Relaxed surfaces of RhSi (P213)

Miller indices refer to the conventional cell with roughly a = 4.7 Å. A slab's termination, or an adsorbate's site, needn't be the most stable one. Unless it was free, the lattice is the bulk crystal's, which may come from another functional.

A (201) slab (20 Rh and 20 Si atoms), relaxed in RPBE:
40
Lattice="4.7409 0 0 0 10.601 0 0 0 23.4914" pbc="T T F"
Si 2.91 3.726 7.243
Rh 1.847 8.95 7.279
Si 1.816 0.804 7.534
Rh 2.897 6.162 7.505
Si 4.259 9.685 7.533
Rh 0.562 4.4 7.697
Si 0.513 6.864 7.728
Rh 4.216 1.607 7.799
Si 2.814 7.894 9.25
Rh 1.878 2.488 9.342
Si 1.962 5.125 9.541
Si 4.284 3.355 9.648
Rh 2.829 10.373 9.588
Rh 0.472 8.686 9.763
Si 0.394 0.563 9.957
Rh 4.308 5.925 9.972
Si 2.789 1.541 11.442
Rh 1.923 6.795 11.39
Rh 2.792 4.035 11.646
Si 1.942 9.348 11.705
Rh 0.421 2.326 11.845
Si 4.313 7.613 11.786
Si 0.418 4.82 12.049
Rh 4.294 10.167 12.101
Rh 1.937 0.435 13.519
Si 2.765 5.798 13.534
Rh 2.843 8.275 13.729
Si 1.914 3.005 13.843
Rh 0.459 6.588 13.903
Si 4.332 1.236 13.95
Rh 4.249 3.872 14.149
Si 0.443 9.067 14.242
Rh 1.846 4.753 15.693
Rh 2.933 1.961 15.795
Si 2.883 10.097 15.764
Rh 0.526 0.199 15.987
Si 4.187 5.557 15.957
Si 1.889 7.277 15.959
Si 0.54 2.634 16.248
Rh 4.218 8.011 16.212

A (201) slab with H added as an adsorbate (1 H, 40 Rh and 40 Si atoms), relaxed in RPBE with the first 40 atoms held:
81
Lattice="9.4819 0 0 0 10.601 0 0 0 23.4914" pbc="T T F"
Si 2.91 3.726 5.993
Si 7.651 3.726 5.993
Rh 1.847 8.95 6.029
Rh 6.588 8.95 6.029
Si 1.816 0.804 6.284
Si 6.557 0.804 6.284
Rh 2.897 6.162 6.255
Rh 7.638 6.162 6.255
Si 4.259 9.685 6.283
Si 9 9.685 6.283
Rh 0.562 4.4 6.447
Rh 5.303 4.4 6.447
Rh 4.216 1.607 6.549
Rh 8.957 1.607 6.549
Si 0.513 6.864 6.478
Si 5.254 6.864 6.478
Si 2.814 7.894 8
Si 7.555 7.894 8
Rh 1.878 2.488 8.092
Rh 6.619 2.488 8.092
Si 1.962 5.125 8.291
Si 6.703 5.125 8.291
Rh 2.829 10.373 8.338
Rh 7.57 10.373 8.338
Si 4.284 3.355 8.398
Si 9.025 3.355 8.398
Rh 0.472 8.686 8.513
Rh 5.213 8.686 8.513
Si 0.394 0.563 8.707
Si 5.135 0.563 8.707
Rh 4.308 5.925 8.722
Rh 9.049 5.925 8.722
Rh 1.923 6.795 10.14
Rh 6.664 6.795 10.14
Si 2.789 1.541 10.192
Si 7.53 1.541 10.192
Rh 2.792 4.035 10.396
Rh 7.532 4.035 10.396
Si 1.942 9.348 10.455
Si 6.683 9.348 10.455
Si 4.313 7.611 10.533
Si 9.052 7.614 10.541
Rh 0.418 2.323 10.592
Rh 5.161 2.328 10.597
Si 0.418 4.816 10.798
Si 5.157 4.819 10.805
Rh 4.297 10.17 10.847
Rh 9.02 10.163 10.853
Rh 1.924 0.429 12.253
Rh 6.664 0.441 12.283
Si 2.768 5.8 12.291
Si 7.514 5.789 12.281
Rh 2.854 8.276 12.478
Rh 7.569 8.276 12.496
Si 1.915 3.007 12.596
Si 6.654 3 12.594
Rh 0.463 6.586 12.641
Si 4.337 1.244 12.695
Si 9.075 1.228 12.703
Rh 5.207 6.583 12.651
Rh 4.244 3.885 12.911
Rh 8.994 3.859 12.901
Si 0.442 9.059 12.992
Si 5.198 9.072 12.964
Rh 6.593 4.723 14.444
Rh 2.94 1.928 14.525
Rh 7.683 1.941 14.549
Rh 1.851 4.751 14.452
Si 2.866 10.076 14.481
Si 7.639 10.079 14.549
Rh 0.533 0.183 14.743
Si 8.936 5.533 14.701
Si 4.187 5.586 14.713
Si 6.664 7.206 14.705
Si 1.931 7.275 14.705
Rh 5.29 0.13 14.8
Si 0.55 2.618 15.002
Si 5.288 2.584 14.987
Rh 8.976 7.978 14.953
Rh 4.296 8.06 14.966
H 5.127 9.285 15.938

A (201) slab with H added as an adsorbate (1 H, 40 Rh and 40 Si atoms), relaxed in RPBE with the first 40 atoms held:
81
Lattice="9.4819 0 0 0 10.601 0 0 0 23.4914" pbc="T T F"
Si 2.91 3.726 5.993
Si 7.651 3.726 5.993
Rh 1.847 8.95 6.029
Rh 6.588 8.95 6.029
Si 1.816 0.804 6.284
Si 6.557 0.804 6.284
Rh 2.897 6.162 6.255
Rh 7.638 6.162 6.255
Si 4.259 9.685 6.283
Si 9 9.685 6.283
Rh 0.562 4.4 6.447
Rh 5.303 4.4 6.447
Rh 4.216 1.607 6.549
Rh 8.957 1.607 6.549
Si 0.513 6.864 6.478
Si 5.254 6.864 6.478
Si 2.814 7.894 8
Si 7.555 7.894 8
Rh 1.878 2.488 8.092
Rh 6.619 2.488 8.092
Si 1.962 5.125 8.291
Si 6.703 5.125 8.291
Rh 2.829 10.373 8.338
Rh 7.57 10.373 8.338
Si 4.284 3.355 8.398
Si 9.025 3.355 8.398
Rh 0.472 8.686 8.513
Rh 5.213 8.686 8.513
Si 0.394 0.563 8.707
Si 5.135 0.563 8.707
Rh 4.308 5.925 8.722
Rh 9.049 5.925 8.722
Rh 1.923 6.795 10.14
Rh 6.664 6.795 10.14
Si 2.789 1.541 10.192
Si 7.53 1.541 10.192
Rh 2.792 4.035 10.396
Rh 7.532 4.035 10.396
Si 1.942 9.348 10.455
Si 6.683 9.348 10.455
Si 4.311 7.614 10.536
Si 9.055 7.613 10.539
Rh 0.421 2.328 10.593
Rh 5.16 2.326 10.598
Si 0.418 4.822 10.802
Si 5.158 4.818 10.802
Rh 4.293 10.17 10.846
Rh 9.031 10.17 10.847
Rh 1.931 0.434 12.262
Rh 6.673 0.435 12.268
Si 2.77 5.811 12.302
Si 7.51 5.798 12.283
Rh 2.851 8.282 12.487
Rh 7.583 8.279 12.48
Si 1.914 3.006 12.599
Si 6.652 3.003 12.591
Si 4.333 1.225 12.707
Si 9.079 1.233 12.701
Rh 0.459 6.591 12.654
Rh 5.204 6.593 12.657
Rh 4.242 3.876 12.898
Rh 8.987 3.868 12.897
Si 0.446 9.062 12.992
Si 5.182 9.068 12.992
Rh 6.584 4.735 14.443
Rh 1.854 4.764 14.445
Rh 2.933 1.942 14.542
Rh 7.678 1.95 14.54
Si 2.882 10.069 14.52
Si 7.628 10.086 14.504
Rh 0.531 0.183 14.739
Rh 5.272 0.175 14.747
Si 8.923 5.543 14.707
Si 4.199 5.56 14.712
Si 1.895 7.325 14.728
Si 6.614 7.257 14.729
Si 0.546 2.625 14.995
Si 5.278 2.615 14.993
Rh 4.24 7.994 15.015
Rh 8.95 7.992 14.957
H 4.526 8.362 16.55

A (201) slab with H added as an adsorbate (1 H, 40 Rh and 40 Si atoms), relaxed in RPBE with the first 40 atoms held:
81
Lattice="9.4819 0 0 0 10.601 0 0 0 23.4914" pbc="T T F"
Si 2.91 3.726 5.993
Si 7.651 3.726 5.993
Rh 1.847 8.95 6.029
Rh 6.588 8.95 6.029
Si 1.816 0.804 6.284
Si 6.557 0.804 6.284
Rh 2.897 6.162 6.255
Rh 7.638 6.162 6.255
Si 4.259 9.685 6.283
Si 9 9.685 6.283
Rh 0.562 4.4 6.447
Rh 5.303 4.4 6.447
Rh 4.216 1.607 6.549
Rh 8.957 1.607 6.549
Si 0.513 6.864 6.478
Si 5.254 6.864 6.478
Si 2.814 7.894 8
Si 7.555 7.894 8
Rh 1.878 2.488 8.092
Rh 6.619 2.488 8.092
Si 1.962 5.125 8.291
Si 6.703 5.125 8.291
Rh 2.829 10.373 8.338
Rh 7.57 10.373 8.338
Si 4.284 3.355 8.398
Si 9.025 3.355 8.398
Rh 0.472 8.686 8.513
Rh 5.213 8.686 8.513
Si 0.394 0.563 8.707
Si 5.135 0.563 8.707
Rh 4.308 5.925 8.722
Rh 9.049 5.925 8.722
Rh 1.923 6.795 10.14
Rh 6.664 6.795 10.14
Si 2.789 1.541 10.192
Si 7.53 1.541 10.192
Rh 2.792 4.035 10.396
Rh 7.532 4.035 10.396
Si 1.942 9.348 10.455
Si 6.683 9.348 10.455
Si 4.306 7.617 10.545
Si 9.056 7.609 10.539
Rh 0.415 2.326 10.591
Rh 5.158 2.325 10.597
Si 0.418 4.818 10.802
Si 5.161 4.818 10.797
Rh 4.288 10.157 10.856
Rh 9.036 10.165 10.851
Rh 1.938 0.446 12.267
Rh 6.674 0.437 12.264
Si 2.779 5.794 12.265
Si 7.515 5.809 12.295
Rh 2.81 8.29 12.514
Rh 7.586 8.28 12.475
Si 1.911 2.999 12.587
Si 6.653 3.013 12.594
Rh 5.2 6.59 12.638
Si 4.334 1.237 12.704
Si 9.074 1.236 12.7
Rh 0.473 6.579 12.659
Rh 4.243 3.87 12.9
Rh 8.991 3.876 12.899
Si 0.427 9.07 12.983
Si 5.185 9.067 12.989
Rh 1.864 4.75 14.446
Rh 6.595 4.758 14.448
Rh 2.934 1.96 14.546
Rh 7.674 1.965 14.54
Si 2.896 10.101 14.525
Si 7.62 10.104 14.517
Rh 0.524 0.202 14.734
Rh 5.276 0.205 14.737
Si 4.205 5.549 14.712
Si 8.943 5.554 14.714
Si 1.938 7.216 14.727
Si 6.64 7.287 14.702
Si 0.542 2.64 14.994
Si 5.28 2.636 14.999
Rh 4.246 7.996 14.95
Rh 8.951 8.027 14.977
H 0.957 7.969 15.928
